Relaxed structures from a DFT study of these cases:
- a parallel bilayer of InSe in AbbA BccB stacking; sites lettered from the bottom, anions in capitals
- a parallel bilayer of InSe midway between AbbA BccB and AbbA CaaC stacking; sites lettered from the bottom, anions in capitals
- a parallel bilayer of InSe in AbbA AbbA stacking; sites lettered from the bottom, anions in capitals
- a parallel bilayer of InSe sliding from AbbA BccB to AbbA CaaC stacking; sites lettered from the bottom, anions in capitals
- a parallel bilayer of InSe with its upper layer shifted 1/6 of the cell's long diagonal from AbbA AbbA stacking; sites lettered from the bottom, anions in capitals
- a parallel bilayer of InSe with its upper layer shifted 5/12 of the cell's long diagonal from AbbA AbbA stacking; sites lettered from the bottom, anions in capitals

They can include metastable forms, forms that only their symmetry keeps from distorting, and reference structures, such as a clean host or a free molecule. Many lattices were held, and may come from another functional.

A free-standing sheet (4 In and 4 Se atoms), relaxed in r2SCAN+rVV10:
8
Lattice="3.4685 -2.0026 0 3.4685 2.0026 0 0 0 28" pbc="T T F"
Se 0 0 6.708
In 2.312 0 7.988
In 2.312 0 10.776
Se 0 0 12.058
Se 0 0 15.942
In 2.312 0 17.224
In 2.312 0 20.012
Se 0 0 21.292

A free-standing sheet (4 In and 4 Se atoms), relaxed in r2SCAN+rVV10 with the layers' lateral shift held:
8
Lattice="3.4685 -2.0026 0 3.4685 2.0026 0 0 0 28" pbc="T T F"
Se 0.023 0 6.869
In 2.336 0 8.149
In 2.291 0 10.937
Se 6.911 0 12.218
Se 1.18 0 15.782
In 3.487 0 17.063
In 3.447 0 19.851
Se 1.135 0 21.131

A free-standing sheet (4 In and 4 Se atoms), relaxed in r2SCAN+rVV10 with the layers' lateral shift held:
8
Lattice="3.4685 -2.0026 0 3.4685 2.0026 0 0 0 28" pbc="T T F"
Se 6.924 0 7.052
In 2.298 0 8.332
In 2.326 0 11.12
Se 0.014 0 12.4
Se 2.88 0 15.6
In 5.197 0 16.88
In 5.211 0 19.668
Se 2.899 0 20.948

A free-standing sheet (4 In and 4 Se atoms), relaxed in rev-vdW-DF2:
8
Lattice="3.4942 -2.0174 0 3.4942 2.0174 0 0 0 29" pbc="T T F"
Se 0 0 7.207
In 2.329 0 8.506
In 2.329 0 11.309
Se 0 0 12.612
Se 0 0 16.388
In 2.329 0 17.691
In 2.329 0 20.494
Se 0 0 21.793

A free-standing sheet (4 In and 4 Se atoms), relaxed in rev-vdW-DF2 with the layers' lateral shift held:
8
Lattice="3.4942 -2.0174 0 3.4942 2.0174 0 0 0 29" pbc="T T F"
Se 0.026 0 7.369
In 2.357 0 8.668
In 2.305 0 11.471
Se 6.959 0 12.773
Se 1.191 0 16.227
In 3.513 0 17.529
In 3.471 0 20.332
Se 1.142 0 21.632

A free-standing sheet (4 In and 4 Se atoms), relaxed in rev-vdW-DF2 with the layers' lateral shift held:
8
Lattice="3.4942 -2.0174 0 3.4942 2.0174 0 0 0 29" pbc="T T F"
Se 6.973 0 7.553
In 2.314 0 8.852
In 2.345 0 11.655
Se 0.016 0 12.957
Se 2.9 0 16.044
In 5.235 0 17.345
In 5.25 0 20.148
Se 2.921 0 21.447

A free-standing sheet (4 In and 4 Se atoms), relaxed in optB86b-vdW:
8
Lattice="3.4831 -2.011 0 3.4831 2.011 0 0 0 29" pbc="T T F"
Se 0 0 7.207
In 2.322 0 8.512
In 2.322 0 11.309
Se 0 0 12.618
Se 0 0 16.382
In 2.322 0 17.691
In 2.322 0 20.488
Se 0 0 21.793

A free-standing sheet (4 In and 4 Se atoms), relaxed in optB86b-vdW with the layers' lateral shift held:
8
Lattice="3.4831 -2.011 0 3.4831 2.011 0 0 0 29" pbc="T T F"
Se 0.029 0 7.365
In 2.351 0 8.67
In 2.296 0 11.467
Se 6.935 0 12.775
Se 1.19 0 16.225
In 3.505 0 17.533
In 3.458 0 20.33
Se 1.136 0 21.635

A free-standing sheet (4 In and 4 Se atoms), relaxed in optB86b-vdW:
8
Lattice="3.4831 -2.011 0 3.4831 2.011 0 0 0 29" pbc="T T F"
Se 0 0 7.583
In 2.322 0 8.887
In 2.322 0 11.685
Se 0 0 12.992
Se 2.322 0 16.009
In 4.644 0 17.314
In 4.644 0 20.112
Se 2.322 0 21.417

A free-standing sheet (4 In and 4 Se atoms), relaxed in optB86b-vdW with the layers' lateral shift held:
8
Lattice="3.4831 -2.011 0 3.4831 2.011 0 0 0 29" pbc="T T F"
Se 6.95 0 7.549
In 2.305 0 8.854
In 2.339 0 11.651
Se 0.017 0 12.958
Se 2.891 0 16.043
In 5.218 0 17.349
In 5.234 0 20.146
Se 2.912 0 21.451

A free-standing sheet (4 In and 4 Se atoms), relaxed in optB86b-vdW with the layers' lateral shift held:
8
Lattice="3.4831 -2.011 0 3.4831 2.011 0 0 0 29" pbc="T T F"
Se 6.962 0 7.514
In 2.318 0 8.818
In 2.328 0 11.616
Se 0.003 0 12.923
Se 3.486 0 16.077
In 5.811 0 17.384
In 5.801 0 20.182
Se 3.479 0 21.486

A free-standing sheet (4 In and 4 Se atoms), relaxed in LDA:
8
Lattice="3.422 -1.9757 0 3.422 1.9757 0 0 0 28" pbc="T T F"
Se 0 0 6.836
In 2.281 0 8.118
In 2.281 0 10.859
Se 0 0 12.146
Se 0 0 15.854
In 2.281 0 17.141
In 2.281 0 19.882
Se 0 0 21.164

A free-standing sheet (4 In and 4 Se atoms), relaxed in LDA with the layers' lateral shift held:
8
Lattice="3.422 -1.9757 0 3.422 1.9757 0 0 0 28" pbc="T T F"
Se 0.02 0 6.999
In 2.301 0 8.281
In 2.263 0 11.022
Se 6.822 0 12.309
Se 1.16 0 15.691
In 3.436 0 16.977
In 3.405 0 19.719
Se 1.124 0 21.001

A free-standing sheet (4 In and 4 Se atoms), relaxed in LDA with the layers' lateral shift held:
8
Lattice="3.422 -1.9757 0 3.422 1.9757 0 0 0 28" pbc="T T F"
Se 6.828 0 7.213
In 2.265 0 8.495
In 2.298 0 11.237
Se 0.016 0 12.523
Se 2.841 0 15.477
In 5.127 0 16.763
In 5.141 0 19.505
Se 2.86 0 20.787

A free-standing sheet (4 In and 4 Se atoms), relaxed in r2SCAN+rVV10 with the layers' lateral shift held:
8
Lattice="3.4685 -2.0026 0 3.4685 2.0026 0 0 0 28" pbc="T T F"
Se 3.466 1.978 6.957
In 2.31 -0.025 8.237
In 2.316 0.022 11.025
Se 3.47 -1.975 12.306
Se 3.47 0.473 15.694
In 5.784 0.479 16.975
In 5.778 0.526 19.763
Se 3.466 0.525 21.043
